Relaxed surfaces of CuSn4S8 (F-43m)

Miller indices refer to the conventional cell with roughly a = 10.6 Å. A slab's termination, or an adsorbate's site, needn't be the most stable one. Unless it was free, the lattice is the bulk crystal's, which may come from another functional.

A (111) slab (2 Cu, 16 S and 8 Sn atoms), relaxed in r2SCAN+rVV10 with the first 10 atoms held:
26
Lattice="7.3813 0 0 -3.6906 6.3924 0 0 0 25.5232" pbc="T T F"
S 1.872 1.081 11.592
S 5.509 1.081 11.592
S 3.691 4.231 11.592
S 0 4.262 11.6
Cu 0 0 12.356
Sn 3.691 2.131 13.167
S 0 0 14.649
S 3.691 0.003 14.617
S 1.848 3.195 14.617
S 5.533 3.195 14.617
Sn 0 4.262 7.068
S 0 2.169 8.616
S -1.813 5.308 8.616
S 1.813 5.308 8.616
S 3.691 2.131 8.68
Sn -1.814 3.214 10.097
Sn 1.814 3.214 10.097
Sn 0 6.356 10.097
Sn 1.847 1.067 16.175
Sn 5.534 1.067 16.175
Sn 3.691 4.259 16.175
Cu 0 4.262 17.214
S 0 2.089 17.55
S 3.691 2.131 17.595
S -1.882 5.348 17.55
S 1.882 5.348 17.55

A (110) slab (3 Cu, 24 S and 12 Sn atoms), relaxed in r2SCAN+rVV10:
39
Lattice="7.3813 0 0 0 10.4387 0 0 0 25.3468" pbc="T T F"
S 0 3.905 7.132
Sn 0 6.519 7.115
S 3.691 3.981 7.209
Sn 1.875 3.856 8.87
Sn 5.507 3.856 8.87
S 1.9 1.306 8.982
S 5.481 1.306 8.982
S 1.805 6.47 9.014
S 5.577 6.47 9.014
Cu 0 0.581 9.803
S 0 3.867 10.728
Sn 0 6.358 10.74
Sn 3.691 1.274 10.784
S 3.691 3.87 10.799
S 0 9.088 10.915
S 3.691 9.101 10.856
S 1.912 1.249 12.673
S 5.469 1.249 12.673
Cu 3.691 5.209 12.673
S 1.776 6.528 12.673
S 5.605 6.528 12.673
Sn 1.9 9.148 12.673
Sn 5.481 9.148 12.673
S 0 9.088 14.432
S 3.691 3.87 14.548
S 3.691 9.101 14.491
Sn 3.691 1.274 14.563
S 0 3.867 14.619
Sn 0 6.358 14.607
Cu 0 0.581 15.543
S 1.805 6.47 16.333
S 5.577 6.47 16.333
S 1.9 1.306 16.364
S 5.481 1.306 16.364
Sn 1.875 3.856 16.476
Sn 5.507 3.856 16.476
S 3.691 3.981 18.138
S 0 3.905 18.214
Sn 0 6.519 18.232

A (211) slab (5 Cu, 40 S and 20 Sn atoms), relaxed in r2SCAN+rVV10 with the first 33 atoms held:
65
Lattice="7.3813 0 0 0 18.0803 0 0 0 27.0109" pbc="T T F"
S 3.691 3.734 11.348
S 0 3.766 11.345
Cu 3.691 6.027 11.348
S 3.691 12.81 11.348
Sn 3.691 17.27 11.348
Sn 0 8.306 11.402
S 0 12.818 11.379
S 1.872 0.764 12.398
S 5.509 0.764 12.398
S 1.843 9.792 12.415
S 5.538 9.792 12.415
Sn 1.892 14.333 12.386
Sn 5.489 14.333 12.386
Cu 0 0 13.479
Sn 3.691 2.279 13.532
S 0 6.783 13.479
S 3.691 6.791 13.509
Sn 0 11.243 13.479
S 0 15.788 13.479
S 3.691 15.819 13.476
S 1.848 3.766 14.545
S 5.533 3.766 14.545
Sn 1.799 8.306 14.517
Sn 5.582 8.306 14.517
S 1.819 12.818 14.529
S 5.563 12.818 14.529
S 0 0.764 15.64
S 3.691 0.756 15.609
Sn 3.691 5.216 15.609
S 0 9.792 15.606
S 3.691 9.761 15.609
Cu 3.691 12.054 15.609
Sn 0 14.333 15.663
Sn 0 2.446 7.059
S 1.773 3.934 8.22
S 5.608 3.934 8.22
S 0 0.87 9.158
Sn 3.691 14.278 9.191
S 3.691 0.807 9.266
Sn 0 5.364 9.49
S 1.792 6.977 10.119
S 5.59 6.977 10.119
Sn 1.825 2.301 10.239
Sn 5.557 2.301 10.239
S 1.881 15.814 10.29
S 5.5 15.814 10.29
S 1.885 6.755 16.526
S 5.497 6.755 16.526
Cu 0 5.622 16.616
S 1.799 15.851 16.574
S 5.582 15.851 16.574
Sn 1.854 2.271 16.732
Sn 5.527 2.271 16.732
S 0 3.684 17.681
S 3.691 3.74 17.721
S 0 12.817 17.741
Sn 0 17.402 17.815
S 3.691 12.692 17.87
Sn 1.928 14.374 18.549
Sn 5.453 14.374 18.549
S 1.839 0.695 18.759
S 5.542 0.695 18.759
Cu 3.691 17.588 18.908
S 0 15.636 19.763
S 3.691 15.598 19.868
